Relaxed structures from a DFT study of these cases:
- a 2-atom Mn cluster on bare AlN(10-10)
- a single Mn adatom on bare AlN(10-10)
- a 3-atom Mn cluster on bare AlN(10-10)
- a 4-atom Mn cluster on bare AlN(10-10)
- a 5-atom Mn cluster on bare AlN(10-10)
- a 6-atom Mn cluster on bare AlN(10-10)

They can include metastable forms and reference structures, such as a clean host or a free molecule. Learned potentials proposed many of the starting structures, and made any amorphous part.

A slab (Al48Mn3N48, net moment 5 μB), relaxed in r2SCAN+rVV10 with the first 48 atoms held:
99
Lattice="10.556 0 0 -4.6852 8.7729 0 0 0 27.4" pbc="T T F"
N 8.3 0.931 2
N 0.482 2.393 2
N 3.22 3.856 2
N 5.958 5.318 2
N -1.861 6.78 2
N 0.877 8.242 2
Al 1.306 0.851 2.201
Al 4.044 2.313 2.201
Al 6.782 3.775 2.201
Al -1.037 5.237 2.201
Al 1.701 6.699 2.201
Al 4.439 8.161 2.201
Al 6.656 0.716 2.763
N 3.024 0.928 2.84
Al -1.162 2.178 2.763
N 5.762 2.39 2.84
Al 1.576 3.64 2.763
N -2.057 3.853 2.84
Al 4.313 5.102 2.763
N 0.681 5.315 2.84
Al -3.505 6.564 2.763
N 3.419 6.777 2.84
Al -0.767 8.026 2.763
N -4.399 8.239 2.84
N 6.92 0.221 4.64
N -0.898 1.683 4.64
N 1.84 3.146 4.64
N 4.577 4.608 4.64
N -3.241 6.07 4.64
N -0.503 7.532 4.64
Al -0.01 0.019 4.68
Al 2.728 1.482 4.68
Al 5.466 2.944 4.68
Al -2.352 4.406 4.68
Al 0.386 5.868 4.68
Al 3.124 7.33 4.68
Al 5.277 0.003 5.512
N 1.644 0.218 5.535
Al 8.015 1.465 5.512
N 4.381 1.681 5.535
Al 0.197 2.927 5.512
N 7.119 3.143 5.535
Al 2.935 4.389 5.512
N -0.699 4.605 5.535
Al 5.672 5.852 5.512
N 2.039 6.067 5.535
Al -2.146 7.314 5.512
N 4.776 7.529 5.535
Al 1.363 0.745 7.329
N 8.293 0.951 7.319
Al 4.107 2.202 7.333
N 0.469 2.418 7.327
Al 6.836 3.662 7.347
N 3.208 3.873 7.32
Al -0.973 5.118 7.348
N 5.938 5.337 7.329
Al 1.765 6.59 7.347
N -1.869 6.794 7.316
Al 4.496 8.047 7.333
N 0.871 8.268 7.329
Al 6.655 0.754 8.204
N 3.018 0.941 8.206
Al 9.359 2.22 8.196
N 5.736 2.408 8.23
Al 1.56 3.692 8.196
N 8.474 3.883 8.217
Al 4.282 5.125 8.205
N 0.669 5.352 8.216
Al -3.504 6.581 8.19
N 3.418 6.808 8.229
Al -0.782 8.034 8.19
N -4.407 8.251 8.204
Al 0.007 0.007 9.992
N 6.944 0.213 10.025
Al 2.73 1.461 9.994
N 9.665 1.66 10.004
N 1.856 3.127 10.005
N 4.572 4.584 10.028
N -3.223 6.06 10.02
N -0.506 7.511 10.02
Al 5.509 2.927 10.075
Al 8.214 4.355 10.1
Al 0.422 5.831 10.099
Al 3.114 7.285 10.074
Al 5.25 0.057 10.669
Al 0.139 3.038 10.67
Al 5.643 5.905 10.673
N 1.648 0.208 10.831
N -0.689 4.586 10.83
Al 7.996 1.535 10.927
N 4.382 1.633 10.915
N 7.119 3.114 10.866
Al 2.887 4.447 10.927
N 2.061 6.053 10.867
Al -2.154 7.327 10.885
N 4.815 7.504 10.912
Mn 3.609 2.366 12.652
Mn 4.65 8.553 12.65
Mn 1.611 0.298 12.826

A slab (Al48Mn3N48, net moment 5 μB), relaxed in r2SCAN+rVV10 with the first 48 atoms held:
99
Lattice="10.556 0 0 -4.6852 8.7729 0 0 0 27.4" pbc="T T F"
N 8.3 0.931 2
N 0.482 2.393 2
N 3.22 3.856 2
N 5.958 5.318 2
N -1.861 6.78 2
N 0.877 8.242 2
Al 1.306 0.851 2.201
Al 4.044 2.313 2.201
Al 6.782 3.775 2.201
Al -1.037 5.237 2.201
Al 1.701 6.699 2.201
Al 4.439 8.161 2.201
Al 6.656 0.716 2.763
N 3.024 0.928 2.84
Al -1.162 2.178 2.763
N 5.762 2.39 2.84
Al 1.576 3.64 2.763
N -2.057 3.853 2.84
Al 4.313 5.102 2.763
N 0.681 5.315 2.84
Al -3.505 6.564 2.763
N 3.419 6.777 2.84
Al -0.767 8.026 2.763
N -4.399 8.239 2.84
N 6.92 0.221 4.64
N -0.898 1.683 4.64
N 1.84 3.146 4.64
N 4.577 4.608 4.64
N -3.241 6.07 4.64
N -0.503 7.532 4.64
Al -0.01 0.019 4.68
Al 2.728 1.482 4.68
Al 5.466 2.944 4.68
Al -2.352 4.406 4.68
Al 0.386 5.868 4.68
Al 3.124 7.33 4.68
Al 5.277 0.003 5.512
N 1.644 0.218 5.535
Al 8.015 1.465 5.512
N 4.381 1.681 5.535
Al 0.197 2.927 5.512
N 7.119 3.143 5.535
Al 2.935 4.389 5.512
N -0.699 4.605 5.535
Al 5.672 5.852 5.512
N 2.039 6.067 5.535
Al -2.146 7.314 5.512
N 4.776 7.529 5.535
Al 1.366 0.735 7.349
N 8.287 0.951 7.316
Al 4.102 2.197 7.336
N 0.467 2.411 7.333
Al 6.844 3.662 7.334
N 3.209 3.874 7.325
Al -0.974 5.125 7.342
N 5.951 5.338 7.322
Al 1.76 6.587 7.345
N -1.87 6.804 7.331
Al 4.5 8.053 7.344
N 0.866 8.261 7.317
Al 6.643 0.741 8.194
N 3.018 0.955 8.227
Al 9.363 2.194 8.204
N 5.747 2.413 8.206
Al 1.555 3.675 8.182
N 8.484 3.872 8.211
Al 4.297 5.146 8.173
N 0.666 5.338 8.222
Al -3.527 6.605 8.188
N 3.409 6.801 8.207
Al -0.768 8.06 8.201
N -4.414 8.268 8.229
N 6.928 0.207 9.974
N 9.653 1.66 10.035
Al 5.481 2.911 10.014
N 1.859 3.122 10.034
Al -2.314 4.383 10.041
N 4.595 4.585 10.003
N 7.323 6.045 10.028
N -0.489 7.511 10.028
Al 2.736 1.437 10.073
Al 0.396 5.834 10.098
Al 3.14 7.313 10.068
Al -4.681 8.765 10.109
Al 0.131 3.027 10.666
Al 2.88 4.519 10.664
Al 5.612 5.952 10.732
Al -2.199 7.423 10.676
N 7.13 3.13 10.831
N 2.048 6.062 10.848
N 1.662 0.201 10.872
Al 7.985 1.468 10.891
N 4.398 1.663 10.878
N -0.697 4.575 10.866
N 4.778 7.509 10.857
Al 0.621 8.759 10.858
Mn 4.872 1.604 12.778
Mn 6.837 3.475 12.784
Mn 7.189 0.498 13.272

A slab (Al48Mn3N48, net moment 7 μB), relaxed in r2SCAN+rVV10 with the first 48 atoms held:
99
Lattice="10.556 0 0 -4.6852 8.7729 0 0 0 27.4" pbc="T T F"
N 8.3 0.931 2
N 0.482 2.393 2
N 3.22 3.856 2
N 5.958 5.318 2
N -1.861 6.78 2
N 0.877 8.242 2
Al 1.306 0.851 2.201
Al 4.044 2.313 2.201
Al 6.782 3.775 2.201
Al -1.037 5.237 2.201
Al 1.701 6.699 2.201
Al 4.439 8.161 2.201
Al 6.656 0.716 2.763
N 3.024 0.928 2.84
Al -1.162 2.178 2.763
N 5.762 2.39 2.84
Al 1.576 3.64 2.763
N -2.057 3.853 2.84
Al 4.313 5.102 2.763
N 0.681 5.315 2.84
Al -3.505 6.564 2.763
N 3.419 6.777 2.84
Al -0.767 8.026 2.763
N -4.399 8.239 2.84
N 6.92 0.221 4.64
N -0.898 1.683 4.64
N 1.84 3.146 4.64
N 4.577 4.608 4.64
N -3.241 6.07 4.64
N -0.503 7.532 4.64
Al -0.01 0.019 4.68
Al 2.728 1.482 4.68
Al 5.466 2.944 4.68
Al -2.352 4.406 4.68
Al 0.386 5.868 4.68
Al 3.124 7.33 4.68
Al 5.277 0.003 5.512
N 1.644 0.218 5.535
Al 8.015 1.465 5.512
N 4.381 1.681 5.535
Al 0.197 2.927 5.512
N 7.119 3.143 5.535
Al 2.935 4.389 5.512
N -0.699 4.605 5.535
Al 5.672 5.852 5.512
N 2.039 6.067 5.535
Al -2.146 7.314 5.512
N 4.776 7.529 5.535
Al 1.387 0.75 7.319
N 8.274 0.942 7.307
N 0.488 2.421 7.307
Al 6.819 3.66 7.325
Al -0.963 5.142 7.325
N 5.937 5.33 7.311
N -1.86 6.803 7.311
Al 4.477 8.038 7.32
Al 4.108 2.197 7.376
N 3.212 3.884 7.356
Al 1.761 6.581 7.376
N 0.858 8.264 7.356
Al -1.183 2.217 8.119
N -2.069 3.876 8.144
N -4.403 8.247 8.112
Al 6.644 0.752 8.219
Al 1.552 3.67 8.219
Al 4.32 5.142 8.238
Al -3.518 6.589 8.159
Al -0.804 8.042 8.238
N 2.999 0.949 8.257
N 5.76 2.428 8.266
N 0.651 5.336 8.265
N 3.415 6.809 8.257
N -0.878 1.645 9.87
Al -2.355 4.411 9.909
N -3.237 6.062 9.927
Al -4.678 8.76 9.858
N 6.947 0.215 10.074
Al 2.732 1.437 10.133
N 1.83 3.12 10.074
N 4.623 4.62 10.092
Al 3.158 7.302 10.133
N -0.538 7.501 10.092
Al 5.504 2.926 10.154
Al 0.38 5.827 10.154
Al 5.213 0.102 10.698
Al 2.889 4.498 10.698
Al 8.07 1.526 10.767
Al 0.116 2.916 10.767
N 1.545 0.2 10.876
N 4.393 1.659 10.885
N 7.229 3.144 10.892
N -0.761 4.515 10.892
Al 5.717 5.944 10.933
N 2.05 6.045 10.886
Al -2.248 7.328 10.933
N 4.846 7.601 10.876
Mn -2.068 3.873 12.489
Mn -4.56 8.54 12.467
Mn -3.305 6.189 13.246

A slab (Al48Mn3N48, net moment 4 μB), relaxed in r2SCAN+rVV10 with the first 48 atoms held:
99
Lattice="10.556 0 0 -4.6852 8.7729 0 0 0 27.4" pbc="T T F"
N 8.3 0.931 2
N 0.482 2.393 2
N 3.22 3.856 2
N 5.958 5.318 2
N -1.861 6.78 2
N 0.877 8.242 2
Al 1.306 0.851 2.201
Al 4.044 2.313 2.201
Al 6.782 3.775 2.201
Al -1.037 5.237 2.201
Al 1.701 6.699 2.201
Al 4.439 8.161 2.201
Al 6.656 0.716 2.763
N 3.024 0.928 2.84
Al -1.162 2.178 2.763
N 5.762 2.39 2.84
Al 1.576 3.64 2.763
N -2.057 3.853 2.84
Al 4.313 5.102 2.763
N 0.681 5.315 2.84
Al -3.505 6.564 2.763
N 3.419 6.777 2.84
Al -0.767 8.026 2.763
N -4.399 8.239 2.84
N 6.92 0.221 4.64
N -0.898 1.683 4.64
N 1.84 3.146 4.64
N 4.577 4.608 4.64
N -3.241 6.07 4.64
N -0.503 7.532 4.64
Al -0.01 0.019 4.68
Al 2.728 1.482 4.68
Al 5.466 2.944 4.68
Al -2.352 4.406 4.68
Al 0.386 5.868 4.68
Al 3.124 7.33 4.68
Al 5.277 0.003 5.512
N 1.644 0.218 5.535
Al 8.015 1.465 5.512
N 4.381 1.681 5.535
Al 0.197 2.927 5.512
N 7.119 3.143 5.535
Al 2.935 4.389 5.512
N -0.699 4.605 5.535
Al 5.672 5.852 5.512
N 2.039 6.067 5.535
Al -2.146 7.314 5.512
N 4.776 7.529 5.535
Al 1.38 0.755 7.326
N 8.28 0.945 7.314
N 0.482 2.418 7.314
Al 6.821 3.653 7.319
Al -0.958 5.136 7.319
N 5.931 5.329 7.306
N -1.855 6.808 7.306
Al 4.477 8.047 7.326
Al 4.105 2.194 7.374
N 3.202 3.878 7.357
Al 1.766 6.582 7.374
N 0.868 8.269 7.357
N -2.061 3.86 8.115
Al -3.528 6.608 8.118
N -4.413 8.265 8.142
Al 6.661 0.753 8.236
Al -1.175 2.203 8.163
Al 1.542 3.657 8.236
Al 4.304 5.139 8.221
Al -0.793 8.054 8.221
N 2.995 0.95 8.261
N 5.759 2.421 8.255
N 0.657 5.334 8.255
N 3.416 6.813 8.261
Al -0.007 0.014 9.916
N -0.89 1.668 9.94
Al -2.347 4.396 9.857
N -3.225 6.039 9.861
N 6.965 0.228 10.098
Al 2.727 1.433 10.149
Al 5.498 2.916 10.127
N 1.809 3.112 10.098
N 4.608 4.601 10.076
Al 0.391 5.826 10.127
Al 3.164 7.304 10.149
N -0.514 7.502 10.075
Al 5.227 0.106 10.701
Al 2.877 4.488 10.701
Al 5.736 5.908 10.788
Al -2.228 7.292 10.788
N 1.588 0.13 10.877
Al 8.051 1.557 10.902
N 4.396 1.657 10.884
Al 0.101 2.948 10.902
N 7.192 3.208 10.855
N -0.794 4.58 10.856
N 2.05 6.042 10.884
N 4.881 7.526 10.878
Mn -2.068 3.874 12.406
Mn -4.345 8.138 12.474
Mn -0.842 1.577 13.286

A slab (Al48Mn3N48, net moment 3 μB), relaxed in r2SCAN+rVV10 with the first 48 atoms held:
99
Lattice="10.556 0 0 -4.6852 8.7729 0 0 0 27.4" pbc="T T F"
N 8.3 0.931 2
N 0.482 2.393 2
N 3.22 3.856 2
N 5.958 5.318 2
N -1.861 6.78 2
N 0.877 8.242 2
Al 1.306 0.851 2.201
Al 4.044 2.313 2.201
Al 6.782 3.775 2.201
Al -1.037 5.237 2.201
Al 1.701 6.699 2.201
Al 4.439 8.161 2.201
Al 6.656 0.716 2.763
N 3.024 0.928 2.84
Al -1.162 2.178 2.763
N 5.762 2.39 2.84
Al 1.576 3.64 2.763
N -2.057 3.853 2.84
Al 4.313 5.102 2.763
N 0.681 5.315 2.84
Al -3.505 6.564 2.763
N 3.419 6.777 2.84
Al -0.767 8.026 2.763
N -4.399 8.239 2.84
N 6.92 0.221 4.64
N -0.898 1.683 4.64
N 1.84 3.146 4.64
N 4.577 4.608 4.64
N -3.241 6.07 4.64
N -0.503 7.532 4.64
Al -0.01 0.019 4.68
Al 2.728 1.482 4.68
Al 5.466 2.944 4.68
Al -2.352 4.406 4.68
Al 0.386 5.868 4.68
Al 3.124 7.33 4.68
Al 5.277 0.003 5.512
N 1.644 0.218 5.535
Al 8.015 1.465 5.512
N 4.381 1.681 5.535
Al 0.197 2.927 5.512
N 7.119 3.143 5.535
Al 2.935 4.389 5.512
N -0.699 4.605 5.535
Al 5.672 5.852 5.512
N 2.039 6.067 5.535
Al -2.146 7.314 5.512
N 4.776 7.529 5.535
Al 1.386 0.759 7.314
N 8.277 0.947 7.312
N 0.481 2.421 7.312
Al 6.823 3.653 7.326
Al -0.958 5.135 7.326
N 5.934 5.324 7.309
N -1.853 6.803 7.309
Al 4.47 8.044 7.314
Al 4.107 2.197 7.377
N 3.205 3.881 7.357
Al 1.762 6.582 7.377
N 0.864 8.269 7.357
N -2.069 3.876 8.144
Al -3.516 6.585 8.126
N -4.4 8.241 8.094
Al 6.653 0.758 8.233
Al -1.183 2.216 8.157
Al 1.542 3.666 8.234
Al 4.311 5.138 8.228
Al -0.795 8.049 8.227
N 2.996 0.948 8.259
N 5.757 2.429 8.265
N 0.652 5.34 8.265
N 3.418 6.811 8.259
Al -4.678 8.764 9.825
N -0.876 1.642 9.906
Al -2.348 4.397 9.913
N -3.237 6.061 9.909
N 6.942 0.221 10.076
Al 2.729 1.456 10.139
N 1.827 3.127 10.077
N 4.622 4.623 10.097
Al 3.144 7.315 10.138
N -0.54 7.503 10.096
Al 5.517 2.922 10.153
Al 0.375 5.814 10.153
Al 5.216 0.11 10.704
Al 2.88 4.5 10.704
Al 5.705 5.973 10.82
Al -2.265 7.356 10.815
N 1.543 0.189 10.877
Al 8.074 1.498 10.892
N 4.392 1.665 10.886
Al 0.135 2.898 10.892
N 7.222 3.164 10.888
N -0.775 4.532 10.887
N 2.045 6.05 10.886
N 4.856 7.596 10.876
Mn 10.45 0.17 12.339
Mn 8.59 3.672 12.442
Mn -1.01 1.908 14.082

A slab (Al48Mn3N48, net moment 3 μB), relaxed in PBEsol with the first 48 atoms held:
99
Lattice="10.556 0 0 -4.6852 8.7729 0 0 0 27.4" pbc="T T F"
N 8.3 0.931 2
N 0.482 2.393 2
N 3.22 3.856 2
N 5.958 5.318 2
N -1.861 6.78 2
N 0.877 8.242 2
Al 1.306 0.851 2.201
Al 4.044 2.313 2.201
Al 6.782 3.775 2.201
Al -1.037 5.237 2.201
Al 1.701 6.699 2.201
Al 4.439 8.161 2.201
Al 6.656 0.716 2.763
N 3.024 0.928 2.84
Al -1.162 2.178 2.763
N 5.762 2.39 2.84
Al 1.576 3.64 2.763
N -2.057 3.853 2.84
Al 4.313 5.102 2.763
N 0.681 5.315 2.84
Al -3.505 6.564 2.763
N 3.419 6.777 2.84
Al -0.767 8.026 2.763
N -4.399 8.239 2.84
N 6.92 0.221 4.64
N -0.898 1.683 4.64
N 1.84 3.146 4.64
N 4.577 4.608 4.64
N -3.241 6.07 4.64
N -0.503 7.532 4.64
Al -0.01 0.019 4.68
Al 2.728 1.482 4.68
Al 5.466 2.944 4.68
Al -2.352 4.406 4.68
Al 0.386 5.868 4.68
Al 3.124 7.33 4.68
Al 5.277 0.003 5.512
N 1.644 0.218 5.535
Al 8.015 1.465 5.512
N 4.381 1.681 5.535
Al 0.197 2.927 5.512
N 7.119 3.143 5.535
Al 2.935 4.389 5.512
N -0.699 4.605 5.535
Al 5.672 5.852 5.512
N 2.039 6.067 5.535
Al -2.146 7.314 5.512
N 4.776 7.529 5.535
Al 1.385 0.755 7.325
N 8.271 0.942 7.309
N 0.49 2.424 7.309
Al 6.82 3.655 7.33
Al -0.959 5.138 7.33
N 5.929 5.327 7.309
N -1.852 6.808 7.309
Al 4.474 8.043 7.325
Al 4.109 2.194 7.386
N 3.207 3.883 7.37
Al 1.764 6.579 7.386
N 0.862 8.268 7.369
Al -1.182 2.215 8.135
N -2.067 3.873 8.141
Al -3.52 6.593 8.13
N -4.406 8.251 8.125
Al 6.657 0.753 8.251
N 2.996 0.948 8.279
N 5.76 2.429 8.284
Al 1.544 3.66 8.251
Al 4.318 5.137 8.251
N 0.65 5.338 8.284
N 3.418 6.811 8.279
Al -0.799 8.042 8.251
Al -0.012 0.026 9.871
N -0.886 1.661 9.871
Al -2.35 4.402 9.907
N -3.227 6.044 9.879
N 6.956 0.218 10.107
N 1.822 3.114 10.107
N 4.632 4.62 10.125
N -0.544 7.493 10.125
Al 2.736 1.439 10.156
Al 5.512 2.916 10.17
Al 0.384 5.815 10.17
Al 3.155 7.3 10.156
Al 5.218 0.102 10.722
Al 2.886 4.493 10.722
N 1.556 0.171 10.903
Al 8.093 1.513 10.894
N 4.393 1.662 10.925
Al 0.114 2.889 10.894
N 7.212 3.18 10.919
N -0.781 4.549 10.919
Al 5.764 5.938 10.881
N 2.048 6.047 10.925
Al -2.269 7.285 10.882
N 4.864 7.576 10.902
Mn -1.905 3.57 12.322
Mn -4.385 8.209 12.35
Mn -0.797 1.493 13.117

A slab (Al48Mn3N48, net moment 3 μB), relaxed in rev-vdW-DF2 with the first 48 atoms held:
99
Lattice="10.556 0 0 -4.6852 8.7729 0 0 0 27.4" pbc="T T F"
N 8.3 0.931 2
N 0.482 2.393 2
N 3.22 3.856 2
N 5.958 5.318 2
N -1.861 6.78 2
N 0.877 8.242 2
Al 1.306 0.851 2.201
Al 4.044 2.313 2.201
Al 6.782 3.775 2.201
Al -1.037 5.237 2.201
Al 1.701 6.699 2.201
Al 4.439 8.161 2.201
Al 6.656 0.716 2.763
N 3.024 0.928 2.84
Al -1.162 2.178 2.763
N 5.762 2.39 2.84
Al 1.576 3.64 2.763
N -2.057 3.853 2.84
Al 4.313 5.102 2.763
N 0.681 5.315 2.84
Al -3.505 6.564 2.763
N 3.419 6.777 2.84
Al -0.767 8.026 2.763
N -4.399 8.239 2.84
N 6.92 0.221 4.64
N -0.898 1.683 4.64
N 1.84 3.146 4.64
N 4.577 4.608 4.64
N -3.241 6.07 4.64
N -0.503 7.532 4.64
Al -0.01 0.019 4.68
Al 2.728 1.482 4.68
Al 5.466 2.944 4.68
Al -2.352 4.406 4.68
Al 0.386 5.868 4.68
Al 3.124 7.33 4.68
Al 5.277 0.003 5.512
N 1.644 0.218 5.535
Al 8.015 1.465 5.512
N 4.381 1.681 5.535
Al 0.197 2.927 5.512
N 7.119 3.143 5.535
Al 2.935 4.389 5.512
N -0.699 4.605 5.535
Al 5.672 5.852 5.512
N 2.039 6.067 5.535
Al -2.146 7.314 5.512
N 4.776 7.529 5.535
Al 1.385 0.753 7.333
N 8.273 0.943 7.317
N 0.487 2.423 7.317
Al 6.821 3.654 7.335
Al -0.958 5.137 7.335
N 5.93 5.327 7.315
N -1.853 6.808 7.315
Al 4.476 8.042 7.333
Al 4.108 2.194 7.391
N 3.206 3.882 7.372
Al 1.764 6.579 7.391
N 0.863 8.268 7.372
Al -3.521 6.594 8.144
N -4.407 8.254 8.145
Al -1.179 2.209 8.158
N -2.066 3.87 8.153
Al 6.657 0.751 8.261
N 2.996 0.95 8.29
N 5.759 2.427 8.293
Al 1.545 3.659 8.261
Al 4.315 5.137 8.258
N 0.652 5.337 8.293
N 3.417 6.812 8.29
Al -0.796 8.044 8.258
Al -0.009 0.019 9.903
N -0.885 1.66 9.908
Al -2.349 4.401 9.919
N -3.228 6.045 9.899
N 6.957 0.22 10.126
N 1.82 3.114 10.126
N 4.625 4.614 10.133
N -0.535 7.496 10.133
Al 2.733 1.438 10.177
Al 5.507 2.915 10.183
Al 0.387 5.818 10.183
Al 3.157 7.302 10.177
Al 5.223 0.098 10.76
Al 2.886 4.487 10.76
N 1.563 0.162 10.923
Al 8.086 1.52 10.924
N 4.393 1.66 10.945
Al 0.112 2.899 10.925
N 7.207 3.183 10.926
N -0.781 4.554 10.926
Al 5.757 5.926 10.895
N 2.05 6.046 10.945
Al -2.255 7.285 10.896
N 4.868 7.565 10.923
Mn -1.929 3.614 12.379
Mn -4.367 8.178 12.422
Mn -0.806 1.512 13.197

A slab (Al48Mn3N48, net moment 3 μB), relaxed in PBEsol with the first 48 atoms held:
99
Lattice="10.556 0 0 -4.6852 8.7729 0 0 0 27.4" pbc="T T F"
N 8.3 0.931 2
N 0.482 2.393 2
N 3.22 3.856 2
N 5.958 5.318 2
N -1.861 6.78 2
N 0.877 8.242 2
Al 1.306 0.851 2.201
Al 4.044 2.313 2.201
Al 6.782 3.775 2.201
Al -1.037 5.237 2.201
Al 1.701 6.699 2.201
Al 4.439 8.161 2.201
Al 6.656 0.716 2.763
N 3.024 0.928 2.84
Al -1.162 2.178 2.763
N 5.762 2.39 2.84
Al 1.576 3.64 2.763
N -2.057 3.853 2.84
Al 4.313 5.102 2.763
N 0.681 5.315 2.84
Al -3.505 6.564 2.763
N 3.419 6.777 2.84
Al -0.767 8.026 2.763
N -4.399 8.239 2.84
N 6.92 0.221 4.64
N -0.898 1.683 4.64
N 1.84 3.146 4.64
N 4.577 4.608 4.64
N -3.241 6.07 4.64
N -0.503 7.532 4.64
Al -0.01 0.019 4.68
Al 2.728 1.482 4.68
Al 5.466 2.944 4.68
Al -2.352 4.406 4.68
Al 0.386 5.868 4.68
Al 3.124 7.33 4.68
Al 5.277 0.003 5.512
N 1.644 0.218 5.535
Al 8.015 1.465 5.512
N 4.381 1.681 5.535
Al 0.197 2.927 5.512
N 7.119 3.143 5.535
Al 2.935 4.389 5.512
N -0.699 4.605 5.535
Al 5.672 5.852 5.512
N 2.039 6.067 5.535
Al -2.146 7.314 5.512
N 4.776 7.529 5.535
Al 1.389 0.763 7.316
N 8.274 0.949 7.315
N 0.482 2.425 7.315
Al 6.821 3.648 7.331
Al -0.953 5.134 7.331
N 5.931 5.319 7.312
N -1.847 6.803 7.312
Al 4.465 8.043 7.317
Al 4.107 2.196 7.388
N 3.202 3.883 7.366
Al 1.763 6.582 7.388
N 0.864 8.272 7.365
Al -3.511 6.575 8.126
N -4.394 8.229 8.078
Al -1.18 2.212 8.167
N -2.07 3.877 8.153
Al 4.31 5.138 8.244
Al -0.795 8.049 8.243
Al 6.655 0.759 8.255
N 2.99 0.951 8.281
N 5.756 2.433 8.286
Al 1.54 3.664 8.255
N 0.649 5.343 8.285
N 3.418 6.817 8.281
Al -4.664 8.734 9.808
N -0.865 1.621 9.902
Al -2.352 4.406 9.919
N -3.244 6.076 9.923
N 6.943 0.235 10.103
N 1.815 3.134 10.104
N 4.624 4.631 10.115
N -0.548 7.505 10.115
Al 2.721 1.463 10.166
Al 5.519 2.924 10.176
Al 0.372 5.812 10.176
Al 3.144 7.326 10.165
Al 5.211 0.117 10.719
Al 2.877 4.508 10.72
Al -2.271 7.366 10.849
N 1.524 0.205 10.929
Al 8.1 1.492 10.948
N 4.385 1.677 10.923
Al 0.126 2.872 10.947
N 7.229 3.173 10.922
N -0.785 4.53 10.922
Al 5.699 5.984 10.854
N 2.039 6.062 10.923
N 4.854 7.622 10.929
Mn 10.298 0.479 12.137
Mn 8.566 3.723 12.393
Mn -1.07 2.003 13.807

A slab (Al48Mn3N48, net moment 3 μB), relaxed in rev-vdW-DF2 with the first 48 atoms held:
99
Lattice="10.556 0 0 -4.6852 8.7729 0 0 0 27.4" pbc="T T F"
N 8.3 0.931 2
N 0.482 2.393 2
N 3.22 3.856 2
N 5.958 5.318 2
N -1.861 6.78 2
N 0.877 8.242 2
Al 1.306 0.851 2.201
Al 4.044 2.313 2.201
Al 6.782 3.775 2.201
Al -1.037 5.237 2.201
Al 1.701 6.699 2.201
Al 4.439 8.161 2.201
Al 6.656 0.716 2.763
N 3.024 0.928 2.84
Al -1.162 2.178 2.763
N 5.762 2.39 2.84
Al 1.576 3.64 2.763
N -2.057 3.853 2.84
Al 4.313 5.102 2.763
N 0.681 5.315 2.84
Al -3.505 6.564 2.763
N 3.419 6.777 2.84
Al -0.767 8.026 2.763
N -4.399 8.239 2.84
N 6.92 0.221 4.64
N -0.898 1.683 4.64
N 1.84 3.146 4.64
N 4.577 4.608 4.64
N -3.241 6.07 4.64
N -0.503 7.532 4.64
Al -0.01 0.019 4.68
Al 2.728 1.482 4.68
Al 5.466 2.944 4.68
Al -2.352 4.406 4.68
Al 0.386 5.868 4.68
Al 3.124 7.33 4.68
Al 5.277 0.003 5.512
N 1.644 0.218 5.535
Al 8.015 1.465 5.512
N 4.381 1.681 5.535
Al 0.197 2.927 5.512
N 7.119 3.143 5.535
Al 2.935 4.389 5.512
N -0.699 4.605 5.535
Al 5.672 5.852 5.512
N 2.039 6.067 5.535
Al -2.146 7.314 5.512
N 4.776 7.529 5.535
Al 1.388 0.759 7.325
N 8.274 0.949 7.321
N 0.482 2.424 7.321
Al 6.822 3.649 7.338
Al -0.954 5.133 7.338
N 5.932 5.322 7.319
N -1.85 6.803 7.32
Al 4.468 8.042 7.325
Al 4.107 2.197 7.393
N 3.203 3.883 7.368
Al 1.762 6.582 7.393
N 0.863 8.271 7.368
Al -3.511 6.575 8.147
N -4.395 8.231 8.103
Al -1.18 2.211 8.177
N -2.07 3.878 8.17
Al 6.653 0.757 8.262
N 2.993 0.951 8.29
N 5.756 2.433 8.296
Al 1.543 3.665 8.262
Al 4.31 5.137 8.253
N 0.649 5.343 8.296
N 3.417 6.816 8.29
Al -0.794 8.049 8.253
Al -4.665 8.736 9.841
N -0.867 1.625 9.919
Al -2.349 4.401 9.944
N -3.242 6.073 9.952
N 6.941 0.229 10.112
N 1.821 3.133 10.113
N 4.622 4.626 10.129
N -0.543 7.505 10.129
Al 2.723 1.461 10.181
Al 5.518 2.924 10.195
Al 0.374 5.813 10.195
Al 3.143 7.322 10.181
Al 5.215 0.11 10.756
Al 2.88 4.501 10.756
N 1.53 0.205 10.946
N 4.388 1.673 10.944
N 7.228 3.165 10.942
N -0.778 4.526 10.942
Al 5.696 5.979 10.882
N 2.041 6.058 10.945
Al -2.265 7.366 10.879
N 4.851 7.617 10.946
Al 8.093 1.488 10.955
Al 0.134 2.875 10.956
Mn 10.284 0.508 12.204
Mn -1.99 3.728 12.456
Mn 9.477 2.014 13.957
